Relaxed structures from a DFT study of an adlayer of (CH3)3CN on W(110)

They can include metastable forms and reference structures, such as a clean host or a free molecule. Learned potentials proposed many of the starting structures, and made any amorphous part.

A slab (C28H63N7W100), relaxed in rev-vdW-DF2 with the first 50 atoms held:
198
Lattice="13.7347 0 0 -4.5782 12.9492 0 0 0 25" pbc="T T F"
W 0 0 6
W 2.747 0 6
W 5.494 0 6
W 8.241 0 6
W 10.988 0 6
W -0.916 2.59 6
W 1.831 2.59 6
W 4.578 2.59 6
W 7.325 2.59 6
W 10.072 2.59 6
W -1.831 5.18 6
W 0.916 5.18 6
W 3.663 5.18 6
W 6.41 5.18 6
W 9.156 5.18 6
W -2.747 7.769 6
W 0 7.769 6
W 2.747 7.769 6
W 5.494 7.769 6
W 8.241 7.769 6
W -3.663 10.359 6
W -0.916 10.359 6
W 1.831 10.359 6
W 4.578 10.359 6
W 7.325 10.359 6
W 0.916 1.295 8.243
W 3.663 1.295 8.243
W 6.41 1.295 8.243
W 9.157 1.295 8.243
W 11.903 1.295 8.243
W 0 3.885 8.243
W 2.747 3.885 8.243
W 5.494 3.885 8.243
W 8.241 3.885 8.243
W 10.988 3.885 8.243
W -0.916 6.475 8.243
W 1.831 6.475 8.243
W 4.578 6.475 8.243
W 7.325 6.475 8.243
W 10.072 6.475 8.243
W -1.831 9.064 8.243
W 0.916 9.064 8.243
W 3.663 9.064 8.243
W 6.409 9.064 8.243
W 9.157 9.064 8.243
W -2.747 11.654 8.243
W 0 11.654 8.243
W 2.747 11.654 8.243
W 5.494 11.654 8.243
W 8.241 11.654 8.243
W 6.395 5.188 10.444
W 2.741 7.776 10.43
W 2.733 0.006 10.495
W 5.476 0.018 10.485
W 10.989 0.016 10.486
W 13.727 0.001 10.507
W 1.829 2.603 10.489
W 4.567 2.596 10.515
W 7.32 2.589 10.493
W 10.076 2.589 10.491
W 12.804 2.579 10.481
W -1.815 5.19 10.459
W 0.92 5.175 10.49
W 3.659 5.186 10.496
W 9.157 5.183 10.488
W -0.001 7.778 10.496
W 5.488 7.769 10.496
W 8.235 7.774 10.51
W 10.975 7.778 10.479
W -0.924 10.367 10.512
W 1.826 10.362 10.493
W 4.586 10.36 10.492
W 7.308 10.355 10.483
W 10.055 10.36 10.506
W 3.656 12.938 10.466
W 8.176 3.923 12.606
W -0.987 6.503 12.633
W 4.581 6.483 12.619
W 2.699 11.735 12.627
W 0.907 1.326 12.674
W 3.657 1.342 12.729
W 6.436 1.288 12.682
W 9.135 1.283 12.693
W 11.836 1.341 12.729
W -0.019 3.878 12.675
W 2.686 3.924 12.72
W 5.478 3.925 12.69
W 10.991 3.904 12.686
W 10.121 6.446 12.667
W 1.844 6.534 12.671
W 7.298 6.497 12.699
W 0.968 9.045 12.68
W 3.617 9.049 12.672
W -1.821 9.104 12.722
W 6.363 9.101 12.71
W 9.139 9.057 12.706
W -2.779 11.676 12.699
W -0.03 11.663 12.702
W 5.494 11.675 12.693
W 8.201 11.663 12.681
N 5.089 2.275 14.01
N 10.35 2.404 14.023
N 1.237 4.982 13.983
N 8.74 7.24 13.994
N -0.362 9.964 14.015
N 4.908 10.095 13.991
N -4.162 12.617 13.986
H 7.959 3.02 14.826
H 8.992 4.498 14.949
H 12.946 1.831 14.982
H -1.138 5.571 14.991
H -0.145 7.073 14.988
H 11.852 0.399 15.076
H 6.418 4.348 15.108
H 2.512 10.567 15.056
H 3.497 12.062 15.138
H 9.471 9.356 15.285
H -0.677 12.297 15.28
H 1.71 1.439 15.417
H 7.078 1.394 15.411
C 8.739 3.533 15.419
H 4.719 4.66 15.447
C 0.952 5.252 15.44
H 7.701 9.225 15.387
C -4.401 12.901 15.437
C 12.736 0.892 15.521
C 5.217 2.546 15.492
C 9.978 2.653 15.472
C -0.313 6.107 15.497
H 2.351 6.898 15.498
H 6.603 6.892 15.532
H 10.884 7.209 15.547
C 8.724 7.359 15.489
H 3.566 8.315 15.487
H 1.425 8.892 15.543
C -0.361 10.164 15.507
C 4.595 10.219 15.461
H -2.464 10.554 15.482
H 1.023 11.842 15.453
H 8.999 0.72 15.595
H 11.42 4.258 15.627
C 3.334 11.066 15.589
H 3.119 2.867 15.652
H -0.037 3.35 15.663
C 5.569 4.017 15.721
H 8.185 11.123 15.715
H 6.099 11.761 15.663
C 8.644 8.829 15.789
C 0.012 11.613 15.804
H -2.053 8.871 15.875
C 1.396 0.6 16.048
H 10.058 5.716 16.002
H 5.252 8.224 16.026
C -1.761 9.915 16.034
C 6.261 1.608 16.113
H 3.02 5.368 16.108
C 2.119 5.996 16.081
C 7.51 6.675 16.117
C 10.016 6.802 16.083
C 4.343 8.837 16.061
H -2.361 12.826 16.105
H 3.65 1.259 16.218
C 9.619 1.369 16.227
C 3.9 2.32 16.196
C 0.676 3.969 16.216
H 7.632 5.594 16.167
C 0.63 9.226 16.225
C 5.711 10.909 16.237
C 11.03 3.445 16.253
C 8.948 11.683 16.255
H 5.807 0.651 16.383
H 1.584 3.388 16.385
H 8.325 3.723 16.42
H 10.496 0.801 16.538
H -0.641 6.31 16.529
H 6.532 10.222 16.454
H 9.799 11.04 16.472
H 12.509 1.123 16.569
H 11.87 2.843 16.593
H 0.125 8.338 16.617
H 3.037 11.213 16.64
H 5.812 4.195 16.782
H 8.7 9.035 16.87
H -0.045 11.813 16.888
H 6.685 2.05 17.027
H 1.184 0.968 17.065
H 9.047 1.618 17.134
H 10.564 3.889 17.147
H 1.87 6.295 17.112
H 7.362 7.046 17.146
H 4.015 8.924 17.11
H 1.103 9.742 17.075
H -1.827 10.141 17.113
H 3.942 2.692 17.233
H 0.241 4.211 17.199
H 10.092 7.072 17.15
H 5.327 11.282 17.2
H 8.523 12.007 17.219

A slab (C32H72N8W100), relaxed in rev-vdW-DF2 with the first 50 atoms held:
212
Lattice="13.7347 0 0 -4.5782 12.9492 0 0 0 25" pbc="T T F"
W 0 0 6
W 2.747 0 6
W 5.494 0 6
W 8.241 0 6
W 10.988 0 6
W -0.916 2.59 6
W 1.831 2.59 6
W 4.578 2.59 6
W 7.325 2.59 6
W 10.072 2.59 6
W -1.831 5.18 6
W 0.916 5.18 6
W 3.663 5.18 6
W 6.41 5.18 6
W 9.156 5.18 6
W -2.747 7.769 6
W 0 7.769 6
W 2.747 7.769 6
W 5.494 7.769 6
W 8.241 7.769 6
W -3.663 10.359 6
W -0.916 10.359 6
W 1.831 10.359 6
W 4.578 10.359 6
W 7.325 10.359 6
W 0.916 1.295 8.243
W 3.663 1.295 8.243
W 6.41 1.295 8.243
W 9.157 1.295 8.243
W 11.903 1.295 8.243
W 0 3.885 8.243
W 2.747 3.885 8.243
W 5.494 3.885 8.243
W 8.241 3.885 8.243
W 10.988 3.885 8.243
W -0.916 6.475 8.243
W 1.831 6.475 8.243
W 4.578 6.475 8.243
W 7.325 6.475 8.243
W 10.072 6.475 8.243
W -1.831 9.064 8.243
W 0.916 9.064 8.243
W 3.663 9.064 8.243
W 6.409 9.064 8.243
W 9.157 9.064 8.243
W -2.747 11.654 8.243
W 0 11.654 8.243
W 2.747 11.654 8.243
W 5.494 11.654 8.243
W 8.241 11.654 8.243
W 12.821 2.578 10.448
W 9.178 5.217 10.443
W 2.763 0.014 10.45
W 8.237 0.013 10.49
W 10.973 0.009 10.536
W 13.731 0.007 10.5
W 1.86 2.564 10.506
W 4.593 2.578 10.5
W 7.326 2.583 10.469
W 10.074 2.594 10.5
W 0.916 5.172 10.488
W 3.668 5.167 10.469
W 6.412 5.175 10.49
W 11.886 5.196 10.499
W -0.011 7.755 10.47
W 2.764 7.77 10.483
W 5.498 7.764 10.503
W 8.256 7.758 10.465
W 10.976 7.771 10.504
W -0.924 10.35 10.491
W 1.837 10.348 10.5
W 4.581 10.349 10.502
W 7.324 10.367 10.481
W 10.058 10.359 10.488
W 0.886 12.944 10.477
W 0.907 1.305 12.626
W -0.019 3.827 12.65
W 2.84 3.851 12.625
W 5.518 3.874 12.649
W 10.992 3.923 12.617
W 8.326 3.97 12.619
W 7.464 6.435 12.628
W -2.707 11.699 12.631
W -0.076 11.702 12.637
W 6.353 1.192 12.676
W 9.079 1.349 12.743
W 11.892 1.299 12.707
W -0.951 6.501 12.685
W 1.849 6.461 12.656
W 4.581 6.462 12.687
W -1.801 9.002 12.665
W 0.895 9.046 12.66
W 3.657 9.029 12.739
W 9.134 8.989 12.678
W 6.388 9.081 12.687
W 2.73 11.639 12.683
W 8.276 11.592 12.684
W 5.494 11.701 12.714
W 3.612 1.301 13.327
W 10.125 6.447 13.548
N 7.331 2.612 13.845
N 0.483 5.458 13.876
N 9.768 10.59 13.902
N 5.11 8.017 14.043
N 2.242 10.027 13.965
N 10.421 0.428 14.065
H 6.842 6.139 14.499
H 7.678 7.757 14.881
H 7.685 11.704 14.922
H 12.756 1.32 15.071
N 3.541 1.427 15.123
H 0.242 3.1 15.118
H 6.295 4.628 15.067
H -2.278 8.898 15.139
H -1.646 10.591 15.082
H -1.275 4.04 15.245
C 6.958 7.008 15.209
C 7.232 2.745 15.33
H 5.134 3.295 15.337
H 2.417 4.199 15.341
C 0.508 5.226 15.345
H 0.35 11.291 15.334
H 4.491 5.68 15.367
N 10.11 6.415 15.363
C 5.576 7.584 15.431
H 1.77 7.877 15.367
H -0.012 9.54 15.43
C 2.072 9.995 15.446
C 9.994 10.491 15.379
H 6.071 11.144 15.383
C 10.874 0.304 15.51
H 7.702 0.69 15.504
H 9.391 2.808 15.46
H 8.619 4.388 15.491
H 2.504 5.966 15.469
H -2.903 12.446 15.491
H 5.958 1.025 15.573
C 6.11 3.709 15.629
C -0.25 3.946 15.629
H 3.417 8.382 15.634
H 7.975 9.759 15.551
C -2.353 9.918 15.578
C 6.859 11.864 15.641
H 11.467 2.36 15.735
H -1.258 6.357 15.7
H 0.189 7.353 15.721
H 4.036 10.826 15.701
C 11.922 1.366 15.799
C 8.52 3.352 15.848
C 1.944 5.092 15.797
H 9.22 8.537 15.829
C 0.647 10.333 15.803
H 2.695 11.991 15.839
C 6.95 1.372 15.902
C 2.39 8.595 15.908
H 9.116 12.45 15.865
H 1.156 1.367 15.982
C -0.209 6.381 16.017
C 8.949 9.584 16.009
C -3.701 11.881 15.99
C 4.75 6.468 16.089
H 7.348 6.511 16.089
H 6.233 9.559 16.07
C 3.021 10.979 16.088
H 10.719 4.187 16.415
C 5.698 8.703 16.471
C 9.845 0.411 16.647
C 3.279 1.396 16.566
H 3.841 6.832 16.566
H -2.084 9.842 16.641
H -1.257 12.146 16.598
H 4.471 12.623 16.565
H -0.295 3.716 16.703
H 6.077 3.972 16.695
H 7.237 11.656 16.654
H 12.348 1.244 16.81
H 9.418 1.405 16.75
C 1.779 1.672 16.825
C 10.199 6.273 16.844
H 8.539 3.346 16.949
H 2.017 5.005 16.895
H 5.361 6.018 16.886
H 4.731 9.041 16.854
H 0.518 10.427 16.894
H 6.998 1.356 17.003
H 1.628 2.744 16.981
H -1.836 7.703 17.005
H 2.244 8.47 16.994
C 3.737 0.043 17.144
H 3.828 3.475 17.06
H -0.143 6.294 17.113
H 8.864 9.755 17.095
H -3.477 11.813 17.066
H 0.253 12.918 17.104
C 10.862 4.918 17.211
H 3.03 10.87 17.186
H 6.275 8.322 17.329
C 4.006 2.458 17.423
H 11.932 5.031 17.388
H 8.184 5.479 17.36
H 5.082 2.275 17.491
H 8.338 7.267 17.503
C 11.002 7.406 17.544
H 10.39 0.197 17.581
C 8.854 6.308 17.619
H 1.438 1.15 17.733
H 10.381 8.295 17.696
H 10.418 4.513 18.134
H -1.15 12.918 18.2
H 3.591 2.384 18.441
H -2.432 7.041 18.538
H 9.1 6.203 18.686

A slab (C32H72N8W100), relaxed in rev-vdW-DF2 with the first 50 atoms held:
212
Lattice="13.7347 0 0 -4.5782 12.9492 0 0 0 25" pbc="T T F"
W 0 0 6
W 2.747 0 6
W 5.494 0 6
W 8.241 0 6
W 10.988 0 6
W -0.916 2.59 6
W 1.831 2.59 6
W 4.578 2.59 6
W 7.325 2.59 6
W 10.072 2.59 6
W -1.831 5.18 6
W 0.916 5.18 6
W 3.663 5.18 6
W 6.41 5.18 6
W 9.156 5.18 6
W -2.747 7.769 6
W 0 7.769 6
W 2.747 7.769 6
W 5.494 7.769 6
W 8.241 7.769 6
W -3.663 10.359 6
W -0.916 10.359 6
W 1.831 10.359 6
W 4.578 10.359 6
W 7.325 10.359 6
W 0.916 1.295 8.243
W 3.663 1.295 8.243
W 6.41 1.295 8.243
W 9.157 1.295 8.243
W 11.903 1.295 8.243
W 0 3.885 8.243
W 2.747 3.885 8.243
W 5.494 3.885 8.243
W 8.241 3.885 8.243
W 10.988 3.885 8.243
W -0.916 6.475 8.243
W 1.831 6.475 8.243
W 4.578 6.475 8.243
W 7.325 6.475 8.243
W 10.072 6.475 8.243
W -1.831 9.064 8.243
W 0.916 9.064 8.243
W 3.663 9.064 8.243
W 6.409 9.064 8.243
W 9.157 9.064 8.243
W -2.747 11.654 8.243
W 0 11.654 8.243
W 2.747 11.654 8.243
W 5.494 11.654 8.243
W 8.241 11.654 8.243
W 2.775 0.031 10.446
W -0.905 2.574 10.447
W 5.472 0.016 10.492
W 8.259 0.001 10.493
W 1.855 2.574 10.497
W 4.587 2.589 10.502
W 7.337 2.576 10.498
W 10.078 2.575 10.504
W 0.908 5.176 10.481
W 3.658 5.175 10.47
W 6.411 5.174 10.494
W 9.164 5.196 10.465
W 11.871 5.194 10.505
W 8.24 7.738 10.467
W -0.014 7.752 10.467
W 2.748 7.771 10.473
W 5.487 7.765 10.496
W 10.965 7.772 10.502
W -3.661 10.355 10.477
W -0.918 10.358 10.5
W 1.827 10.364 10.489
W 4.588 10.353 10.479
W 7.347 10.355 10.479
W -4.56 12.945 10.5
W 6.424 12.942 10.532
W 0.931 1.302 12.632
W -0.014 3.829 12.637
W 2.818 3.851 12.638
W 10.984 3.881 12.621
W 0.899 9.05 12.645
W -2.648 11.736 12.626
W 6.417 1.299 12.693
W 11.936 1.273 12.687
W 5.451 3.934 12.654
W 8.3 3.909 12.662
W 7.45 6.402 12.652
W -0.99 6.51 12.668
W 1.814 6.489 12.663
W 4.559 6.462 12.68
W 9.089 8.89 12.683
W -1.881 9.033 12.654
W 3.655 9.042 12.663
W 6.402 9.064 12.673
W 8.376 11.524 12.69
W 0.003 11.724 12.672
W 2.786 11.668 12.661
W 5.538 11.672 12.694
W 9.152 1.29 12.792
W 3.653 1.313 13.342
W 10.138 6.345 13.609
N -3.605 10.315 13.838
N 0.424 5.52 13.865
N 1.34 10.635 13.908
N 7.697 2.352 13.981
N 5.045 8.112 13.979
N 10.566 0.301 14.051
H 6.695 6.329 14.629
H -0.252 3.183 14.835
H 8.257 12.1 14.81
H -1.311 9.847 14.906
H 5.604 3.671 15.012
N 3.521 1.409 15.14
H 2.097 3.728 15.065
H 7.089 4.702 15.107
H 3.206 12 15.146
H 12.82 1.375 15.241
H 3.699 10.307 15.232
H 6.862 11.017 15.186
H -1.533 4.362 15.269
C 0.478 5.15 15.298
H 2.587 5.424 15.321
H 4.419 5.817 15.344
H 7.514 7.835 15.257
H -2.254 8.357 15.309
C -3.387 10.221 15.328
C 7.474 2.639 15.431
N 10.242 6.267 15.424
C 6.705 7.125 15.419
C 5.339 7.769 15.409
H 2.08 8.512 15.404
C 1.57 10.598 15.378
C 11.062 0.161 15.466
C 6.57 3.849 15.544
C -0.513 4.031 15.506
C -2.109 9.42 15.545
H 8.226 9.782 15.525
C 7.4 11.914 15.505
H -2.213 12.031 15.498
H 9.16 3.952 15.612
C 1.866 4.663 15.614
C 2.989 11.037 15.642
H 0.563 12.503 15.606
H 5.804 1.331 15.745
H 1.183 2.011 15.737
H 11.377 2.316 15.658
H 0.366 8.85 15.723
H -3.931 12.315 15.691
C 11.899 1.375 15.849
H 9.549 2.246 15.818
H -0.713 6.862 15.834
H 9.297 8.411 15.82
C 4.353 6.742 15.943
H 3.327 7.124 15.902
C 1.386 9.196 15.915
H 5.765 9.848 15.906
C -3.139 11.601 15.912
H 7.374 0.54 15.963
C 8.806 3.008 16.049
C 9.175 9.489 15.978
C 6.822 1.463 16.131
H -0.403 11.111 16.096
C 0.607 11.524 16.089
C 0.179 6.333 16.193
H 1.032 7.01 16.197
H 3.93 3.748 16.259
H 6.858 6.584 16.352
C 5.371 8.949 16.388
H 5.061 11.793 16.432
H 9.145 0.547 16.497
C 3.193 1.681 16.548
H -0.475 3.631 16.528
H 7.831 11.761 16.504
C 5.419 12.82 16.529
H 6.315 4.081 16.589
H -1.757 9.498 16.584
C 1.651 1.761 16.695
H 1.966 4.471 16.688
H 3.162 11.157 16.723
H 10.805 3.984 16.772
H 4.378 9.168 16.796
H 12.193 1.337 16.912
C 10.266 6.133 16.912
H 1.245 0.799 17.024
C 3.891 2.977 17.028
H 8.212 5.363 17.034
H 4.588 6.489 16.991
H 1.573 9.161 17.002
H -3.038 11.515 17.007
H 8.722 3.11 17.142
H 9.119 9.691 17.06
H 0.929 11.645 17.133
H 6.776 1.641 17.218
H 0.02 5.998 17.229
H 6.029 8.7 17.236
H 4.916 2.749 17.333
H 1.363 2.51 17.446
C 10.976 4.849 17.409
H 8.377 7.11 17.39
H -1.723 7.42 17.381
H -1.316 12.586 17.404
H -1.683 5.01 17.493
C 8.842 6.125 17.5
H 5.884 12.914 17.523
C 3.652 0.637 17.595
H 10.443 8.222 17.63
H 4.742 0.593 17.681
C 10.977 7.272 17.69
H 3.369 3.374 17.912
H 10.603 4.609 18.416
H 3.256 0.973 18.567
H 8.905 5.908 18.577
H 10.989 6.969 18.749

A slab (C32H72N8W100), relaxed in rev-vdW-DF2 with the first 50 atoms held:
212
Lattice="13.7347 0 0 -4.5782 12.9492 0 0 0 25" pbc="T T F"
W 0 0 6
W 2.747 0 6
W 5.494 0 6
W 8.241 0 6
W 10.988 0 6
W -0.916 2.59 6
W 1.831 2.59 6
W 4.578 2.59 6
W 7.325 2.59 6
W 10.072 2.59 6
W -1.831 5.18 6
W 0.916 5.18 6
W 3.663 5.18 6
W 6.41 5.18 6
W 9.156 5.18 6
W -2.747 7.769 6
W 0 7.769 6
W 2.747 7.769 6
W 5.494 7.769 6
W 8.241 7.769 6
W -3.663 10.359 6
W -0.916 10.359 6
W 1.831 10.359 6
W 4.578 10.359 6
W 7.325 10.359 6
W 0.916 1.295 8.243
W 3.663 1.295 8.243
W 6.41 1.295 8.243
W 9.157 1.295 8.243
W 11.903 1.295 8.243
W 0 3.885 8.243
W 2.747 3.885 8.243
W 5.494 3.885 8.243
W 8.241 3.885 8.243
W 10.988 3.885 8.243
W -0.916 6.475 8.243
W 1.831 6.475 8.243
W 4.578 6.475 8.243
W 7.325 6.475 8.243
W 10.072 6.475 8.243
W -1.831 9.064 8.243
W 0.916 9.064 8.243
W 3.663 9.064 8.243
W 6.409 9.064 8.243
W 9.157 9.064 8.243
W -2.747 11.654 8.243
W 0 11.654 8.243
W 2.747 11.654 8.243
W 5.494 11.654 8.243
W 8.241 11.654 8.243
W 2.721 0.014 10.45
W 5.468 0.015 10.481
W 1.833 2.615 10.463
W 4.559 2.612 10.498
W 7.31 2.598 10.509
W 10.065 2.579 10.507
W 12.8 2.555 10.462
W -1.809 5.168 10.464
W 0.922 5.183 10.459
W 3.652 5.205 10.524
W 6.372 5.192 10.484
W 9.145 5.17 10.511
W 0.021 7.774 10.523
W 2.784 7.786 10.466
W 5.5 7.763 10.52
W 8.244 7.758 10.49
W 10.988 7.762 10.483
W 7.334 10.346 10.474
W -3.657 10.354 10.469
W -0.907 10.357 10.507
W 1.843 10.357 10.492
W 4.591 10.357 10.493
W 3.668 12.936 10.466
W 6.424 12.939 10.485
W 9.153 12.942 10.492
W -0.082 3.763 12.618
W -0.864 6.377 12.601
W 10.113 6.447 12.61
W -2.741 11.637 12.611
W -0.012 11.698 12.623
W 2.694 11.702 12.624
W 11.954 1.208 12.714
W 0.942 1.31 12.663
W 3.627 1.34 12.659
W 6.422 1.293 12.651
W 9.143 1.31 12.684
W 10.952 3.814 12.685
W 8.207 3.901 12.716
W 2.67 4.022 12.68
W 5.442 3.985 12.714
W 7.27 6.423 12.73
W 2.008 6.644 12.708
W 6.405 9.016 12.665
W 3.709 9.055 12.744
W 9.187 9.063 12.681
W 8.228 11.593 12.701
W 5.498 11.659 12.656
W -1.811 9.093 12.752
W 0.945 9.064 12.756
W 4.628 6.576 13.681
N 0.884 5.211 13.764
N 5.023 2.209 13.909
N 8.675 7.455 13.905
N 4.03 10.836 13.925
N 13.625 0.147 14.028
N 9.612 2.894 14.064
N -0.472 9.285 14.247
H -1.46 5.697 14.749
H -2.779 11.45 14.863
H 11.729 1.527 14.984
H 10.436 5.915 15.014
H 2.346 0.192 15.149
H 10.271 0.489 15.13
H -0.442 3.348 15.149
H 6.923 3.297 15.112
H -0.464 7.153 15.113
H -0.622 11.733 15.085
H 3.367 3.828 15.232
C 0.58 5.263 15.229
H 10.968 7.609 15.166
H 6.2 11.485 15.182
H 8.324 0.035 15.268
H 5.986 9.731 15.313
H 8.258 10.996 15.306
C 4.985 2.426 15.376
H 5.636 4.487 15.408
H 8.294 5.205 15.415
C -0.659 6.111 15.391
C 8.852 7.281 15.375
C 4.169 10.863 15.405
H 1.038 11.186 15.375
H 2.863 2.126 15.467
C 9.939 2.608 15.52
H 11.527 4.079 15.482
N 4.61 6.651 15.503
C -2.903 12.353 15.509
C -4.336 12.827 15.494
H 6.109 0.6 15.628
C 10.79 1.35 15.559
H 1.258 3.296 15.624
H 6.921 6.298 15.64
H 2.055 6.792 15.562
C 10.285 6.858 15.569
H 2.345 9.849 15.552
C 6.011 3.491 15.689
C 0.338 3.866 15.734
H 3.736 8.764 15.673
H 9.395 9.309 15.694
C -0.469 9.66 15.706
H -2.644 9.827 15.69
C 5.638 10.701 15.706
C 0.009 11.103 15.742
C 3.594 2.888 15.768
H 7.668 9.047 15.815
C 7.978 6.148 15.889
H 7.957 1.779 15.984
C 1.688 5.87 16.03
H 1.288 8.404 15.996
C 3.345 9.745 15.971
C 3.653 12.172 15.999
H 4.404 0.493 16.108
C 5.288 1.135 16.117
H 2.545 5.204 16.138
C 8.638 8.613 16.064
C 8.48 11.76 16.064
C 10.753 3.725 16.167
H 2.596 12.083 16.269
H 1.115 1.661 16.405
H 13.072 1.667 16.439
C 8.733 2.395 16.439
H -1.041 6.087 16.423
C -1.841 9.547 16.374
H 7.544 12.208 16.407
C 0.225 1.039 16.496
H 10.112 4.559 16.457
H -2.6 12.053 16.522
H 11.087 1.112 16.592
H 10.514 6.668 16.63
H 6.515 7.967 16.621
C 0.475 8.819 16.586
H 8.303 3.356 16.731
H -2.025 8.527 16.719
H 6.26 3.491 16.753
H 0.038 3.873 16.794
H 5.86 10.76 16.782
H -0.042 11.508 16.764
H 3.501 3.063 16.852
H 8.952 11.271 16.931
H 4.207 12.438 16.913
H 1.292 6.101 17.026
H 8.092 6.053 16.982
C 4.718 6.801 16.999
H 11.242 3.35 17.081
H -0.053 7.992 17.073
H 3.282 9.818 17.067
H 5.558 1.338 17.166
H 8.731 8.531 17.16
H 2.744 7.823 17.319
C 5.713 7.922 17.345
H -1.879 10.195 17.263
H 9.073 1.894 17.36
H 5.22 8.894 17.383
H 0.901 9.449 17.382
H 0.249 0.595 17.504
H 4.568 4.673 17.515
H 6.247 5.283 17.492
C 5.212 5.533 17.725
C 3.436 7.151 17.817
H 2.901 6.251 18.133
H 6.15 7.734 18.339
H 3.782 7.651 18.736
H 5.155 5.736 18.806

A slab (C32H72N8W100), relaxed in rev-vdW-DF2 with the first 50 atoms held:
212
Lattice="13.7347 0 0 -4.5782 12.9492 0 0 0 25" pbc="T T F"
W 0 0 6
W 2.747 0 6
W 5.494 0 6
W 8.241 0 6
W 10.988 0 6
W -0.916 2.59 6
W 1.831 2.59 6
W 4.578 2.59 6
W 7.325 2.59 6
W 10.072 2.59 6
W -1.831 5.18 6
W 0.916 5.18 6
W 3.663 5.18 6
W 6.41 5.18 6
W 9.156 5.18 6
W -2.747 7.769 6
W 0 7.769 6
W 2.747 7.769 6
W 5.494 7.769 6
W 8.241 7.769 6
W -3.663 10.359 6
W -0.916 10.359 6
W 1.831 10.359 6
W 4.578 10.359 6
W 7.325 10.359 6
W 0.916 1.295 8.243
W 3.663 1.295 8.243
W 6.41 1.295 8.243
W 9.157 1.295 8.243
W 11.903 1.295 8.243
W 0 3.885 8.243
W 2.747 3.885 8.243
W 5.494 3.885 8.243
W 8.241 3.885 8.243
W 10.988 3.885 8.243
W -0.916 6.475 8.243
W 1.831 6.475 8.243
W 4.578 6.475 8.243
W 7.325 6.475 8.243
W 10.072 6.475 8.243
W -1.831 9.064 8.243
W 0.916 9.064 8.243
W 3.663 9.064 8.243
W 6.409 9.064 8.243
W 9.157 9.064 8.243
W -2.747 11.654 8.243
W 0 11.654 8.243
W 2.747 11.654 8.243
W 5.494 11.654 8.243
W 8.241 11.654 8.243
W 9.175 5.215 10.436
W 2.763 0.014 10.459
W 8.23 0.011 10.5
W 10.969 0.016 10.534
W 13.723 0.014 10.496
W 1.86 2.57 10.514
W 4.591 2.565 10.508
W 7.321 2.584 10.471
W 10.068 2.597 10.501
W 12.812 2.59 10.453
W 0.92 5.169 10.492
W 3.662 5.157 10.481
W 6.407 5.169 10.485
W 11.884 5.194 10.497
W -2.748 7.774 10.495
W 0.002 7.763 10.467
W 2.757 7.776 10.488
W 5.497 7.761 10.491
W 8.264 7.756 10.475
W 1.838 10.346 10.51
W 4.583 10.35 10.499
W -0.918 10.355 10.488
W 7.328 10.376 10.462
W 10.057 10.361 10.484
W 0.891 12.936 10.476
W 0.911 1.291 12.622
W 11.002 3.912 12.617
W 8.303 3.974 12.605
W 7.412 6.443 12.619
W -0.971 6.526 12.641
W -1.779 9.03 12.636
W -2.721 11.709 12.639
W -0.093 11.727 12.637
W 6.315 1.151 12.692
W 9.052 1.348 12.734
W 11.864 1.308 12.715
W -0.031 3.842 12.66
W 2.807 3.836 12.689
W 5.503 3.829 12.654
W 4.59 6.429 12.657
W 1.825 6.454 12.674
W 0.925 9.022 12.69
W 3.687 9.009 12.745
W 9.142 9.034 12.674
W 6.429 9.113 12.657
W 2.71 11.595 12.707
W 8.258 11.626 12.675
W 5.488 11.699 12.707
W 10.099 6.466 13.345
W 3.557 1.306 13.504
N 7.25 2.653 13.819
N 1.399 4.856 13.923
N 9.692 10.644 13.913
N 5.227 8.047 13.953
N 2.297 9.96 14.022
N 10.387 0.398 14.062
H 7.004 6.113 14.668
H -0.657 3.444 14.851
H 6.151 4.601 15.021
H 4.585 5.663 14.994
H -2.246 9.046 15.01
H 7.569 11.58 14.963
H 12.752 1.19 15.06
H -0.917 5.837 15.075
N 10.173 6.387 15.145
H -1.698 10.769 15.055
H 0.271 11.282 15.09
H 7.71 7.694 15.199
H -0.072 9.514 15.183
N 3.475 1.382 15.31
H 0.887 2.631 15.284
C 7.178 2.773 15.307
C 5.538 7.588 15.346
H 7.714 0.729 15.402
H 9.341 2.874 15.431
H 5.058 3.248 15.435
C 0.967 4.788 15.351
H 0.481 6.899 15.389
C 6.919 6.973 15.384
H 2.003 7.86 15.439
C 9.96 10.536 15.375
H 5.944 11.085 15.445
C 10.829 0.26 15.51
H 5.965 1.018 15.55
C 0.229 3.476 15.527
H 8.543 4.443 15.452
C -2.36 10.032 15.519
C 1.977 10.003 15.487
H -3.044 12.537 15.518
C 6.033 3.707 15.643
C 0.028 5.938 15.648
H 3.53 6.923 15.597
H 7.984 9.723 15.648
C 0.516 10.335 15.621
H 11.489 2.298 15.681
C 4.528 6.518 15.694
C 6.753 11.793 15.675
C 11.913 1.291 15.779
C 8.458 3.404 15.81
H 11.489 4.406 15.838
H 9.294 8.535 15.76
H 3.85 11.004 15.84
C 6.961 1.38 15.852
H 2.427 12.052 15.881
H 2.963 4.228 15.978
C 8.996 9.558 16.022
C -3.784 11.906 16.029
H 8.99 12.413 15.974
C 2.148 8.652 16.184
H 4.732 9.44 16.166
C 2.807 11.07 16.168
C 2.123 4.834 16.34
H 7.09 6.496 16.355
H -1.555 7.575 16.387
C 5.505 8.706 16.394
H -0.158 3.357 16.549
H 2.451 5.856 16.523
H 6.462 9.228 16.456
C 9.803 0.446 16.639
H 1.162 1.143 16.633
C 10.462 6.193 16.573
H -2.07 9.893 16.568
H 4.394 12.696 16.578
H 9.422 1.463 16.705
H 6.062 4.034 16.694
H -0.221 5.947 16.715
H 4.678 6.126 16.713
H 3.125 8.537 16.652
H 0.238 10.452 16.678
H 7.119 11.602 16.696
H -1.277 12.034 16.703
H 12.328 1.188 16.796
C 3.375 1.263 16.783
C 11.089 4.787 16.784
H 7.055 1.328 16.948
H 8.462 3.402 16.911
H 0.352 12.703 16.927
H 1.388 8.527 16.971
H 10.345 4.073 17.148
C -2.329 7.3 17.105
H 8.992 9.662 17.121
H -3.508 11.81 17.09
C -0.705 12.82 17.194
C 1.936 1.475 17.32
H 1.786 4.437 17.308
H 8.495 5.501 17.312
H 2.764 10.976 17.266
H 3.992 3.298 17.399
H 10.829 8.196 17.351
H 5.3 8.281 17.39
H 5.295 2.087 17.511
H 1.76 2.531 17.54
H 11.899 4.818 17.526
C 9.239 6.275 17.519
H 8.76 7.26 17.488
H 10.335 0.237 17.581
C 4.222 2.253 17.619
H -1.848 6.956 18.035
H 1.824 0.921 18.265
H -0.798 12.696 18.285
H 9.609 6.114 18.545
H 3.964 2.072 18.675
